Relaxed structures from a DFT study of Mn on Ge's site in GeSi3 (P-4m2)

They can include metastable forms and reference structures, such as a clean host or a free molecule. Learned potentials proposed many of the starting structures, and made any amorphous part.

A periodic cell (Ge11MnSi36, charge +3), relaxed in r2SCAN:
48
Lattice="-3.8855 -7.7711 -5.4926 3.8855 -7.7711 5.4926 -7.7711 3.8855 5.4926" pbc="T T T"
Si -5.755 -5.909 -2.868
Si -5.783 -3.951 -1.486
Si -1.997 -3.942 -1.477
Si -5.845 -7.751 -1.386
Si -1.946 -7.75 -1.381
Si -1.914 -11.667 -1.344
Ge -3.88 -11.654 -0.004
Ge -3.893 -7.759 -0.012
Ge -7.721 -3.889 -0.04
Ge -3.895 -3.89 -0.024
Si 0.003 -14.141 1.074
Si -3.861 -9.705 1.407
Si 0.02 -9.73 1.418
Si -7.765 -5.809 1.418
Si -3.884 -5.82 1.417
Si -0.006 -5.756 1.408
Si -7.767 -1.948 1.404
Si -3.889 -1.945 1.409
Si -0.026 -1.836 1.584
Si -9.786 -2.039 2.607
Si -5.818 -9.652 2.703
Si -1.924 -9.725 2.734
Si -5.825 -5.805 2.747
Si -1.943 -5.822 2.74
Si -5.834 -1.923 2.739
Si -9.663 -5.831 2.799
Si -2.008 -1.946 2.816
Si -5.82 -7.756 4.108
Si -1.938 -7.771 4.076
Si -5.831 -3.861 4.103
Si -1.946 -3.906 4.122
Si -5.834 0.042 4.083
Si -5.857 -11.509 4.176
Si 1.999 -7.651 4.224
Mn -7.745 3.259 5.16
Ge -7.814 0.102 5.417
Ge -7.737 -7.916 5.521
Ge -3.874 -7.776 5.477
Ge -0.033 -7.754 5.522
Ge -7.762 -3.874 5.491
Ge -3.894 -3.88 5.488
Ge -3.91 0.029 5.484
Si -3.898 -5.821 6.909
Si -0.007 -5.792 6.946
Si -3.886 -1.923 6.899
Si -5.822 -1.907 8.22
Si -5.794 -5.822 8.278
Si -1.986 -5.773 8.263

A periodic cell (Ge11MnSi36, charge +3, atomic moments summing to 2.6 μB), relaxed in r2SCAN:
48
Lattice="-3.8855 -7.7711 -5.4926 3.8855 -7.7711 5.4926 -7.7711 3.8855 5.4926" pbc="T T T"
Mn -3.867 -7.748 -5.441
Si -5.848 -5.828 -2.743
Si -1.942 -11.65 -1.389
Si -5.834 -7.77 -1.396
Si -1.938 -7.774 -1.395
Si -5.847 -3.884 -1.397
Si -1.957 -3.893 -1.397
Ge -3.882 -7.777 -0.031
Ge -7.801 -3.888 -0.007
Ge -3.896 -3.89 -0.02
Si -0.011 -13.544 1.439
Si -3.874 -9.707 1.423
Si 0.007 -9.7 1.424
Si -7.776 -5.836 1.411
Si -3.883 -5.828 1.421
Si 0.005 -5.838 1.42
Si -3.892 -1.95 1.413
Si -0.013 -1.983 1.414
Si -7.778 -1.942 1.405
Si -5.832 -9.703 2.724
Si -1.933 -9.713 2.739
Si -9.71 -5.831 2.731
Si -5.827 -5.834 2.723
Si -1.936 -5.833 2.733
Si -9.705 -1.951 2.732
Si -5.834 -1.95 2.72
Si -1.965 -1.943 2.74
Si -5.846 -11.658 4.055
Si -5.815 -7.766 4.087
Si -1.924 -7.773 4.092
Si 1.978 -7.777 4.092
Si -5.834 -3.885 4.09
Si -1.942 -3.884 4.101
Si -5.834 -0.01 4.074
Ge -7.755 -7.752 5.465
Ge -3.869 -7.772 5.462
Ge 0.026 -7.769 5.494
Ge -7.762 -3.887 5.478
Ge -3.892 -3.89 5.46
Ge 0.003 -3.883 5.476
Ge -7.769 -0.016 5.455
Ge -3.898 -0.007 5.455
Si -3.887 -5.838 6.892
Si -0.001 -5.822 6.911
Si -3.887 -1.931 6.898
Si -5.808 -5.845 8.226
Si -1.956 -5.841 8.215
Si -5.812 -1.934 8.229

A periodic cell (Ge11MnSi36, charge +1, atomic moments summing to 2.5 μB), relaxed in r2SCAN:
48
Lattice="-3.8855 -7.7711 -5.4926 3.8855 -7.7711 5.4926 -7.7711 3.8855 5.4926" pbc="T T T"
Mn -3.866 -7.766 -5.421
Si -5.846 -5.828 -2.735
Si -1.94 -11.661 -1.398
Si -5.833 -7.774 -1.404
Si -1.949 -7.776 -1.402
Si -5.849 -3.876 -1.4
Si -1.964 -3.882 -1.405
Ge -3.88 -11.651 0.001
Ge -3.892 -7.767 -0.001
Ge -7.806 -3.892 0.017
Ge -3.9 -3.886 0.006
Si -0.012 -13.557 1.424
Si -3.881 -9.714 1.395
Si 0.003 -9.701 1.418
Si -7.773 -5.841 1.402
Si -3.883 -5.831 1.396
Si 0.004 -5.839 1.414
Si -0.007 -1.985 1.415
Si -7.774 -1.937 1.396
Si -3.886 -1.943 1.397
Si -5.838 -9.699 2.726
Si -1.944 -9.716 2.744
Si -9.71 -5.83 2.745
Si -5.824 -5.827 2.737
Si -1.94 -5.826 2.742
Si -5.83 -1.95 2.732
Si -9.709 -1.95 2.741
Si -1.958 -1.947 2.752
Si -5.874 -11.656 4.069
Si -5.809 -7.771 4.07
Si -1.92 -7.771 4.075
Si 1.999 -7.766 4.094
Si -5.824 -3.888 4.076
Si -1.936 -3.895 4.092
Si -5.831 -0.007 4.065
Ge -7.752 -7.761 5.464
Ge -3.867 -7.78 5.477
Ge 0.026 -7.769 5.502
Ge -7.765 -3.884 5.475
Ge -3.885 -3.887 5.483
Ge -7.774 -0.01 5.453
Ge -3.898 0.006 5.478
Si -3.884 -5.838 6.869
Si -0.001 -5.816 6.895
Si -3.883 -1.938 6.869
Si -5.807 -5.844 8.228
Si -1.96 -5.843 8.22
Si -5.806 -1.922 8.227

A periodic cell (Ge11MnSi36, charge -1), relaxed in r2SCAN:
48
Lattice="-3.8855 -7.7711 -5.4926 3.8855 -7.7711 5.4926 -7.7711 3.8855 5.4926" pbc="T T T"
Mn -3.885 -7.777 -5.478
Si -1.961 -9.728 -2.769
Si -5.816 -5.844 -2.759
Si -1.936 -11.673 -1.424
Si -5.836 -7.782 -1.415
Si -1.939 -7.785 -1.424
Si -5.846 -3.904 -1.408
Si -1.945 -3.897 -1.426
Ge -3.883 -7.781 -0.013
Ge -0.005 -7.784 -0.005
Ge -7.812 -3.899 -0.014
Ge -3.888 -3.894 -0.008
Si -0.002 -13.713 1.343
Si -0.006 -1.852 1.335
Si -3.884 -9.725 1.392
Si 0.011 -9.74 1.396
Si -7.779 -5.839 1.394
Si -3.881 -5.842 1.393
Si 0.011 -5.831 1.395
Si -7.774 -1.959 1.39
Si -3.88 -1.95 1.393
Si -5.827 -9.742 2.746
Si -1.936 -9.733 2.741
Si -5.83 -5.843 2.738
Si -1.934 -5.84 2.742
Si -9.727 -1.955 2.721
Si -5.828 -1.954 2.734
Si -1.93 -1.955 2.733
Si -5.955 -11.669 4.147
Si -5.824 -7.793 4.069
Si -1.921 -7.79 4.082
Si -5.828 -3.898 4.08
Si -1.938 -3.897 4.085
Si -5.835 -0.005 4.066
Si 2.071 -7.786 4.151
Ge -7.765 -7.818 5.479
Ge -3.875 -7.788 5.48
Ge 0.042 -7.783 5.479
Ge -3.884 -3.901 5.494
Ge 0.014 -3.901 5.489
Ge -7.776 0.019 5.475
Ge -3.894 -0.01 5.483
Si -3.886 -5.851 6.888
Si -0.001 -5.844 6.893
Si -3.885 -1.949 6.887
Si -5.822 -5.835 8.242
Si -1.947 -5.825 8.238
Si -5.82 -1.965 8.241

A periodic cell (Ge11MnSi36, charge -1, atomic moments summing to 2.4 μB), relaxed in r2SCAN:
48
Lattice="-3.8855 -7.7711 -5.4926 3.8855 -7.7711 5.4926 -7.7711 3.8855 5.4926" pbc="T T T"
Si -1.938 -9.72 -2.701
Si -5.827 -5.819 -2.712
Si -1.931 -5.806 -2.701
Si -1.908 -11.683 -1.397
Si -5.843 -7.765 -1.386
Si -1.924 -7.764 -1.387
Si -5.877 -3.873 -1.382
Si -1.946 -3.859 -1.378
Mn -0.004 -15.534 -0.001
Ge -3.863 -11.666 -0.004
Ge -3.882 -7.759 -0.001
Ge 0.005 -7.772 0.014
Ge -7.875 -3.878 -0.013
Ge -3.91 -3.872 0.021
Ge -0.007 -3.784 0.037
Si 0.006 -9.756 1.377
Si -3.873 -9.712 1.383
Si -7.803 -5.82 1.399
Si -3.89 -5.828 1.41
Si 0.001 -5.8 1.38
Si -7.797 -1.938 1.394
Si -3.876 -1.926 1.411
Si 0.01 -13.744 1.483
Si 0.004 -1.792 1.47
Si -5.831 -9.703 2.695
Si -1.93 -9.724 2.74
Si -5.848 -5.83 2.741
Si -1.93 -5.828 2.744
Si -5.844 -1.93 2.733
Si -1.944 -1.943 2.779
Si -5.959 -11.66 4.005
Si 2.073 -7.785 3.999
Si -5.83 -7.789 4.066
Si -1.885 -7.78 4.072
Si -5.836 -3.881 4.076
Si -1.939 -3.897 4.097
Si -5.863 0.016 4.075
Ge -7.747 -7.882 5.523
Ge -3.859 -7.791 5.452
Ge 0.105 -7.779 5.463
Ge -3.892 -3.897 5.487
Ge -3.915 0.017 5.481
Si -3.888 -5.861 6.857
Si 0.028 -5.841 6.882
Si -3.896 -1.93 6.857
Si -5.826 -5.865 8.2
Si -1.939 -5.848 8.186
Si -5.828 -1.927 8.207

A periodic cell (Ge11MnSi36, charge -1, atomic moments summing to 3.5 μB), relaxed in r2SCAN:
48
Lattice="-3.8855 -7.7711 -5.4926 3.8855 -7.7711 5.4926 -7.7711 3.8855 5.4926" pbc="T T T"
Si -1.929 -9.723 -2.715
Si -5.837 -5.816 -2.718
Si -1.929 -5.804 -2.719
Si -1.936 -11.688 -1.414
Si -5.841 -7.766 -1.385
Si -1.923 -7.763 -1.399
Si -5.824 -3.871 -1.385
Si -1.932 -3.85 -1.398
Ge -0.004 -11.747 -0.002
Ge -3.875 -7.761 -0.008
Ge -7.78 -3.878 -0.02
Ge -3.874 -3.873 0.008
Si 0.001 -9.754 1.382
Si -3.879 -9.714 1.375
Si -7.781 -5.816 1.398
Si -3.888 -5.825 1.399
Si -0.008 -5.793 1.381
Si -7.78 -1.943 1.394
Si -3.88 -1.925 1.397
Si -0.001 -13.672 1.482
Si 0.013 -1.866 1.468
Si -5.809 -9.735 2.718
Si -1.942 -9.721 2.733
Si -5.838 -5.836 2.746
Si -1.945 -5.825 2.743
Si 1.918 -5.838 2.721
Si -5.832 -1.932 2.739
Si -1.946 -1.941 2.769
Si -5.832 -11.671 4.059
Si -5.841 -7.8 4.068
Si -1.952 -7.778 4.075
Si 1.949 -7.773 4.057
Si -5.829 -3.884 4.078
Si -1.951 -3.892 4.097
Si -5.827 0.019 4.074
Ge 0.007 -7.78 5.446
Ge -3.899 -7.779 5.473
Ge -7.765 -3.885 5.497
Ge -3.893 -3.896 5.497
Ge 0.009 -3.898 5.483
Ge -3.899 0.002 5.506
Ge -7.763 0.085 5.492
Si 0.017 -5.851 6.869
Si -3.886 -5.848 6.886
Si -3.892 -1.948 6.893
Si -5.841 -5.826 8.212
Si -1.915 -5.826 8.202
Mn -3.885 -3.876 10.96

A periodic cell (Ge11MnSi36, charge -3, atomic moments summing to 2.5 μB), relaxed in r2SCAN:
48
Lattice="-3.8855 -7.7711 -5.4926 3.8855 -7.7711 5.4926 -7.7711 3.8855 5.4926" pbc="T T T"
Si -1.951 -9.725 -2.713
Si -5.819 -5.819 -2.72
Si -1.946 -5.793 -2.715
Si -1.93 -11.694 -1.421
Si -5.832 -7.762 -1.392
Si -1.922 -7.758 -1.417
Si -5.835 -3.873 -1.389
Si -1.905 -3.844 -1.407
Ge -0.011 -11.794 0.027
Ge -7.768 -7.77 0.018
Ge -3.864 -7.752 -0.007
Ge -0.015 -7.767 0.017
Ge -7.797 -3.874 -0.021
Ge -3.861 -3.873 -0.01
Si 0.004 -9.773 1.353
Si -3.887 -9.701 1.376
Si -7.79 -5.814 1.407
Si -3.891 -5.816 1.403
Si 0.001 -5.771 1.354
Si -7.789 -1.947 1.403
Si -3.868 -1.937 1.408
Si 0.028 -1.727 1.408
Si 0.005 -13.782 1.457
Si -5.81 -9.75 2.736
Si -1.933 -9.718 2.731
Si 1.921 -9.714 2.717
Si 1.911 -5.852 2.728
Si -1.933 -5.832 2.74
Si -5.831 -1.93 2.746
Si -5.844 -5.853 2.759
Si -1.907 -1.934 2.761
Si -5.884 -11.677 4.104
Si -5.852 -7.81 4.081
Si -1.942 -7.781 4.082
Si 1.957 -7.79 4.061
Si -5.846 -3.888 4.081
Si -1.959 -3.889 4.084
Si -5.818 0.023 4.074
Ge -3.897 -7.783 5.479
Ge 0.024 -7.793 5.453
Ge -3.897 -3.901 5.496
Ge 0.007 -3.895 5.485
Ge -7.749 0.134 5.515
Si 0.017 -5.86 6.87
Si -3.887 -5.848 6.891
Si -3.895 -1.951 6.898
Si -1.911 -5.811 8.213
Mn -3.914 -3.855 10.931

A periodic cell (Ge11MnSi36, charge -3, atomic moments summing to 3.8 μB), relaxed in r2SCAN:
48
Lattice="-3.8855 -7.7711 -5.4926 3.8855 -7.7711 5.4926 -7.7711 3.8855 5.4926" pbc="T T T"
Si -1.958 -9.74 -2.721
Si -5.808 -5.801 -2.737
Si -1.959 -5.77 -2.721
Si -1.934 -11.687 -1.409
Si -5.811 -7.765 -1.432
Si -1.93 -7.753 -1.444
Si -5.837 -3.873 -1.385
Si -1.898 -3.846 -1.393
Ge -0.017 -11.703 0.036
Ge -7.75 -7.773 -0.002
Ge -3.861 -7.751 -0.02
Ge -0.019 -7.769 0.003
Ge -7.791 -3.875 -0.008
Ge -3.863 -3.875 -0.002
Ge 0.022 -3.839 0.044
Si 0.009 -13.638 1.432
Si -3.886 -9.688 1.374
Si -0.009 -9.731 1.359
Si -7.792 -5.825 1.399
Si -3.883 -5.827 1.4
Si -0.002 -5.817 1.367
Si -7.797 -1.943 1.407
Si -3.877 -1.936 1.399
Si 0.006 -1.891 1.426
Si -5.809 -9.731 2.733
Si -1.942 -9.712 2.74
Si 1.909 -9.705 2.728
Si 1.914 -5.855 2.738
Si -5.839 -5.845 2.749
Si -5.833 -1.928 2.744
Si -1.936 -5.842 2.751
Si -1.926 -1.964 2.758
Si -5.836 -11.659 4.056
Si -5.853 -7.792 4.081
Si -1.95 -7.785 4.09
Si 1.973 -7.789 4.05
Si -5.845 -3.885 4.076
Si -1.974 -3.899 4.089
Si -5.822 0.017 4.081
Ge 0.032 -7.794 5.444
Mn -7.76 -11.644 5.484
Ge -3.902 -7.775 5.491
Ge -3.908 -3.909 5.512
Ge -0.005 -3.894 5.493
Si 0.02 -5.865 6.866
Si -3.891 -5.846 6.912
Si -3.895 -1.949 6.894
Si -1.904 -5.814 8.225

A periodic cell (Ge11MnSi36, charge -2, atomic moments summing to 3 μB), relaxed in r2SCAN:
48
Lattice="-3.8855 -7.7711 -5.4926 3.8855 -7.7711 5.4926 -7.7711 3.8855 5.4926" pbc="T T T"
Si -1.94 -9.729 -2.717
Si -5.823 -5.84 -2.729
Si -1.937 -5.821 -2.722
Si -1.924 -11.701 -1.423
Si -5.842 -7.778 -1.388
Si -1.918 -7.774 -1.402
Si -5.819 -3.886 -1.402
Si -1.916 -3.865 -1.412
Ge -0.003 -11.799 0.025
Ge -3.873 -7.772 -0.01
Ge -0.001 -7.782 0.014
Ge -7.774 -3.892 -0.028
Ge -3.866 -3.886 -0.003
Ge 0.009 -3.775 0.024
Si -0.002 -9.778 1.358
Si -3.878 -9.724 1.371
Si -7.786 -5.828 1.398
Si -3.89 -5.836 1.397
Si -0.008 -5.795 1.359
Si -7.782 -1.959 1.393
Si -3.878 -1.942 1.398
Si 0.016 -1.756 1.442
Si 0.003 -13.811 1.46
Si -5.807 -9.745 2.721
Si -1.935 -9.729 2.73
Si -5.843 -5.854 2.748
Si 1.91 -5.853 2.721
Si -1.94 -5.843 2.736
Si -5.834 -1.941 2.742
Si -1.932 -1.944 2.76
Si 1.952 -7.794 4.044
Si -5.838 -11.682 4.059
Si -5.847 -7.813 4.073
Si -1.948 -7.791 4.074
Si -5.839 -3.897 4.077
Si -1.951 -3.904 4.078
Si -5.835 0.01 4.077
Ge 0.014 -7.797 5.447
Ge -3.897 -7.79 5.474
Ge -3.893 -3.904 5.491
Ge 0.012 -3.908 5.473
Ge -3.899 -0.011 5.505
Si -3.887 -5.855 6.886
Si 0.02 -5.862 6.864
Si -3.894 -1.96 6.895
Si -5.85 -5.843 8.205
Si -1.912 -5.836 8.203
Mn -3.893 -3.889 10.913

A periodic cell (Ge11MnSi36, charge -2, atomic moments summing to 4 μB), relaxed in r2SCAN:
48
Lattice="-3.8855 -7.7711 -5.4926 3.8855 -7.7711 5.4926 -7.7711 3.8855 5.4926" pbc="T T T"
Mn -3.879 -7.776 -5.479
Si -1.957 -9.756 -2.739
Si -5.81 -5.816 -2.745
Si -1.953 -5.798 -2.734
Si -1.926 -11.695 -1.409
Si -5.825 -7.783 -1.427
Si -1.93 -7.776 -1.439
Si -5.83 -3.891 -1.388
Si -1.911 -3.873 -1.396
Ge -0.011 -11.691 0.024
Ge -3.869 -7.775 -0.025
Ge -0.008 -7.781 -0.011
Ge -7.789 -3.886 -0.021
Ge -3.866 -3.884 -0.005
Ge 0.011 -3.872 0.026
Si 0.011 -13.619 1.42
Si -3.881 -9.717 1.372
Si -0.001 -9.732 1.372
Si -7.788 -5.833 1.39
Si -3.884 -5.838 1.387
Si -0.001 -5.836 1.375
Si -7.79 -1.954 1.398
Si -3.873 -1.942 1.393
Si 0.004 -1.941 1.414
Si -5.809 -9.744 2.726
Si -1.941 -9.731 2.734
Si 1.921 -9.721 2.73
Si 1.922 -5.864 2.734
Si -5.836 -5.848 2.736
Si -1.942 -5.848 2.74
Si -5.829 -1.945 2.732
Si -1.928 -1.982 2.752
Si -5.85 -11.672 4.066
Si -5.853 -7.8 4.073
Si -1.954 -7.794 4.08
Si 1.981 -7.798 4.064
Si -5.83 -3.897 4.074
Si -1.961 -3.912 4.097
Si -5.832 0.001 4.075
Ge 0.023 -7.792 5.441
Ge -3.903 -7.788 5.478
Ge -3.899 -3.911 5.506
Ge 0.006 -3.909 5.484
Ge -3.881 -0.011 5.482
Si -3.891 -5.861 6.896
Si 0.02 -5.865 6.871
Si -3.89 -1.95 6.891
Si -1.914 -5.829 8.215

A periodic cell (Ge23MnSi72, charge +1, atomic moments summing to 2.5 μB), relaxed in r2SCAN:
96
Lattice="7.7711 0 -10.9852 3.8855 11.6566 -5.4926 7.7711 3.8855 10.9852" pbc="T T T"
Si 9.716 7.769 -12.385
Si 9.713 11.656 -12.38
Si 13.604 11.656 -12.378
Ge 11.654 7.773 -10.984
Ge 11.658 11.656 -10.982
Si 7.772 1.951 -9.562
Si 7.773 5.822 -9.579
Si 11.658 5.825 -9.588
Si 7.776 9.711 -9.589
Si 11.655 9.714 -9.582
Si 15.537 13.602 -9.587
Si 9.725 1.934 -8.233
Si 9.717 5.823 -8.244
Si 9.71 9.707 -8.238
Si 13.599 9.714 -8.243
Si 13.603 13.597 -8.235
Si 5.831 3.886 -6.894
Si 9.713 3.888 -6.892
Si 5.834 7.762 -6.901
Si 9.712 7.764 -6.896
Si 13.602 7.772 -6.903
Si 5.842 11.655 -6.929
Si 9.712 11.654 -6.905
Si 13.592 11.652 -6.898
Ge 7.771 3.879 -5.492
Ge 11.666 3.883 -5.5
Ge 7.772 7.767 -5.494
Ge 11.662 7.773 -5.501
Mn 3.89 11.65 -5.499
Ge 7.765 11.655 -5.486
Ge 11.651 11.657 -5.491
Ge 15.538 11.652 -5.499
Si 3.892 1.945 -4.093
Si 7.773 1.939 -4.088
Si 3.888 5.83 -4.084
Si 7.777 5.824 -4.094
Si 11.648 5.827 -4.103
Si 3.888 9.699 -4.063
Si 7.771 9.707 -4.093
Si 11.655 9.71 -4.096
Si 15.541 9.71 -4.096
Si 11.655 13.599 -4.093
Si 15.541 13.589 -4.094
Si 5.835 5.832 -2.751
Si 13.604 5.842 -2.764
Si 9.715 9.713 -2.752
Si 13.6 9.715 -2.756
Si 17.481 9.719 -2.751
Si 9.714 13.597 -2.75
Si 13.598 13.6 -2.752
Si 5.828 1.947 -2.744
Si 9.719 5.832 -2.746
Si 5.842 9.717 -2.737
Si 17.473 13.606 -2.741
Si 1.949 3.889 -1.405
Si 5.835 3.89 -1.405
Si 9.718 3.887 -1.411
Si 13.59 3.892 -1.431
Si 5.827 7.764 -1.396
Si 9.717 7.775 -1.404
Si 13.592 7.773 -1.411
Si 9.714 11.654 -1.41
Si 13.598 11.655 -1.413
Ge 3.891 3.884 -0.003
Ge 7.779 3.886 0.001
Ge 11.664 3.883 0.011
Ge 7.776 7.771 -0.002
Ge 11.658 7.772 0
Ge 15.538 7.765 -0.019
Ge 15.535 11.65 -0.008
Ge 7.781 11.655 0.003
Ge 11.657 11.653 -0.008
Si 3.886 1.944 1.4
Si 7.769 5.827 1.399
Si 11.655 5.831 1.4
Si 7.771 9.711 1.401
Si 11.653 9.715 1.399
Si 11.656 13.594 1.392
Si 5.828 5.83 2.741
Si 9.711 5.827 2.741
Si 9.713 9.713 2.742
Si 13.595 9.705 2.738
Si 9.72 13.591 2.737
Si 13.593 13.582 2.735
Si 13.586 5.82 2.751
Si 5.832 3.885 4.079
Si 9.708 3.885 4.082
Si 9.713 7.771 4.081
Si 9.709 11.655 4.085
Ge 7.769 3.883 5.489
Ge 11.647 3.886 5.49
Ge 7.772 7.773 5.484
Ge 11.65 7.775 5.486
Ge 11.658 11.66 5.477
Si 7.773 5.83 6.883
Si 9.708 5.843 8.229

A periodic cell (Ge23MnSi72, charge -1, atomic moments summing to 3.5 μB), relaxed in r2SCAN:
96
Lattice="7.7711 0 -10.9852 3.8855 11.6566 -5.4926 7.7711 3.8855 10.9852" pbc="T T T"
Si 9.755 9.716 -13.739
Si 9.717 7.767 -12.398
Si 13.606 11.648 -12.387
Si 9.711 11.656 -12.387
Ge 7.76 3.846 -10.961
Ge 7.781 7.751 -11.002
Ge 11.657 7.765 -10.985
Ge 7.774 11.654 -10.981
Ge 11.658 11.656 -10.987
Si 7.766 5.814 -9.588
Si 11.654 5.819 -9.584
Si 7.783 9.691 -9.613
Si 11.658 9.712 -9.584
Si 15.554 13.597 -9.583
Si 7.714 1.912 -9.528
Si 5.856 9.687 -8.277
Si 9.686 1.936 -8.239
Si 5.808 1.972 -8.193
Si 5.827 5.825 -8.235
Si 9.709 5.817 -8.243
Si 9.708 9.718 -8.25
Si 13.606 9.717 -8.244
Si 5.808 3.901 -6.867
Si 9.717 3.874 -6.894
Si 5.826 7.768 -6.901
Si 9.698 7.774 -6.917
Si 13.602 7.774 -6.901
Si 5.796 11.582 -6.927
Si 9.709 11.652 -6.888
Si 13.613 11.659 -6.896
Ge 3.877 3.899 -5.47
Ge 7.771 3.883 -5.489
Ge 11.656 3.889 -5.49
Ge 3.9 7.808 -5.471
Ge 7.767 7.77 -5.494
Ge 11.639 7.786 -5.524
Ge 7.739 11.64 -5.513
Ge 11.665 11.66 -5.498
Ge 15.559 11.666 -5.492
Si 3.873 1.942 -4.085
Si 7.77 1.938 -4.083
Si 3.88 5.844 -4.082
Si 7.768 5.826 -4.086
Si 11.637 5.856 -4.122
Si 3.964 9.748 -4.051
Si 7.772 9.711 -4.086
Si 11.662 9.714 -4.098
Si 15.553 9.715 -4.094
Si 11.66 13.6 -4.091
Si 15.576 13.617 -4.098
Si 13.566 5.86 -2.796
Si 9.719 9.709 -2.754
Si 13.607 9.714 -2.754
Si 13.619 13.608 -2.761
Si 1.935 1.903 -2.735
Si 5.82 1.936 -2.743
Si 9.721 1.948 -2.746
Si 1.945 5.816 -2.737
Si 5.826 5.828 -2.737
Si 9.714 5.83 -2.749
Si 5.857 9.678 -2.702
Si 13.621 3.955 -1.461
Si 1.924 3.857 -1.4
Si 5.818 3.88 -1.4
Si 9.719 3.889 -1.397
Si 5.857 7.751 -1.364
Si 9.723 7.771 -1.4
Si 13.608 7.772 -1.409
Si 9.717 11.653 -1.411
Si 13.608 11.66 -1.418
Ge 3.872 3.871 0
Ge 7.768 3.886 -0.004
Ge 11.69 3.897 -0.027
Mn 15.524 3.893 -0.004
Ge 7.797 7.759 0.029
Ge 11.668 7.767 0
Ge 7.774 11.66 -0.003
Ge 11.664 11.66 -0.011
Si 3.862 1.922 1.398
Si 7.783 5.816 1.419
Si 11.667 5.823 1.405
Si 7.786 9.72 1.408
Si 11.662 9.716 1.397
Si 11.66 13.595 1.398
Si 5.818 1.939 2.735
Si 5.828 5.826 2.746
Si 9.718 13.636 2.747
Si 9.727 5.829 2.752
Si 9.728 9.735 2.755
Si 5.827 3.881 4.087
Si 9.721 3.885 4.09
Si 9.721 7.782 4.089
Si 9.735 11.688 4.093
Ge 7.773 3.883 5.489
Ge 7.776 7.769 5.488
Si 7.77 5.828 6.892

A periodic cell (Ge23MnSi72, atomic moments summing to 3 μB), relaxed in r2SCAN:
96
Lattice="7.7711 0 -10.9852 3.8855 11.6566 -5.4926 7.7711 3.8855 10.9852" pbc="T T T"
Si 9.711 5.822 -13.725
Si 9.703 9.709 -13.704
Si 9.709 7.755 -12.375
Si 9.706 11.656 -12.368
Si 13.602 11.652 -12.372
Mn 7.775 0.039 -10.973
Ge 7.771 3.828 -10.966
Ge 11.653 7.771 -10.977
Ge 7.764 11.652 -10.974
Ge 11.656 11.658 -10.974
Si 7.771 5.797 -9.572
Si 11.655 5.823 -9.581
Si 7.774 9.689 -9.598
Si 11.651 9.715 -9.574
Si 15.537 13.588 -9.596
Si 7.77 1.912 -9.475
Si 5.812 1.957 -8.192
Si 9.728 1.956 -8.191
Si 5.824 5.825 -8.235
Si 9.715 5.824 -8.232
Si 9.702 9.717 -8.237
Si 13.599 9.716 -8.24
Si 13.607 13.597 -8.233
Si 5.771 11.639 -6.978
Si 5.824 3.901 -6.872
Si 9.725 3.898 -6.867
Si 5.825 7.773 -6.897
Si 9.702 7.772 -6.9
Si 13.598 7.771 -6.904
Si 9.679 11.657 -6.888
Si 13.588 11.653 -6.891
Ge 3.881 3.915 -5.486
Ge 7.772 3.887 -5.478
Ge 11.671 3.892 -5.48
Ge 3.884 7.828 -5.486
Ge 7.764 7.769 -5.489
Ge 11.651 7.775 -5.507
Ge 7.698 11.65 -5.501
Ge 11.636 11.652 -5.489
Ge 15.541 11.653 -5.496
Si 7.771 1.942 -4.076
Si 3.893 1.958 -4.1
Si 7.769 5.829 -4.079
Si 11.652 5.841 -4.097
Si 3.881 5.86 -4.082
Si 7.754 9.713 -4.089
Si 11.658 9.704 -4.091
Si 15.547 9.706 -4.096
Si 11.655 13.597 -4.092
Si 15.556 13.598 -4.096
Si 3.881 9.76 -4.03
Si 13.606 5.835 -2.778
Si 9.708 9.709 -2.757
Si 13.608 9.7 -2.751
Si 9.703 13.592 -2.759
Si 13.607 13.597 -2.759
Si 5.822 1.944 -2.739
Si 5.826 5.837 -2.737
Si 9.719 5.83 -2.742
Si 5.831 9.708 -2.719
Si 13.659 3.87 -1.484
Si 1.94 3.869 -1.397
Si 5.838 3.888 -1.398
Si 9.75 3.886 -1.401
Si 5.835 7.765 -1.377
Si 9.72 7.773 -1.402
Si 13.611 7.754 -1.403
Si 9.71 11.649 -1.416
Si 13.607 11.648 -1.419
Ge 3.889 3.882 0
Ge 7.795 3.885 0
Ge 11.731 3.882 -0.012
Ge 7.785 7.764 0.012
Ge 11.667 7.767 -0.002
Ge 7.775 11.645 0
Ge 11.66 11.639 -0.024
Ge 15.538 11.622 -0.003
Si 3.865 1.936 1.4
Si 7.779 5.82 1.41
Si 11.677 5.823 1.399
Si 7.776 9.708 1.408
Si 11.658 9.71 1.399
Si 11.659 13.577 1.372
Si 5.828 5.825 2.744
Si 9.73 5.817 2.741
Si 9.721 9.715 2.748
Si 9.714 13.581 2.708
Si 13.601 13.576 2.71
Si 5.827 3.879 4.08
Si 9.717 3.877 4.086
Si 9.722 7.767 4.079
Si 9.717 11.662 4.086
Ge 7.77 3.877 5.482
Ge 7.775 7.772 5.474
Si 7.777 5.831 6.871
Si 9.717 5.836 8.21
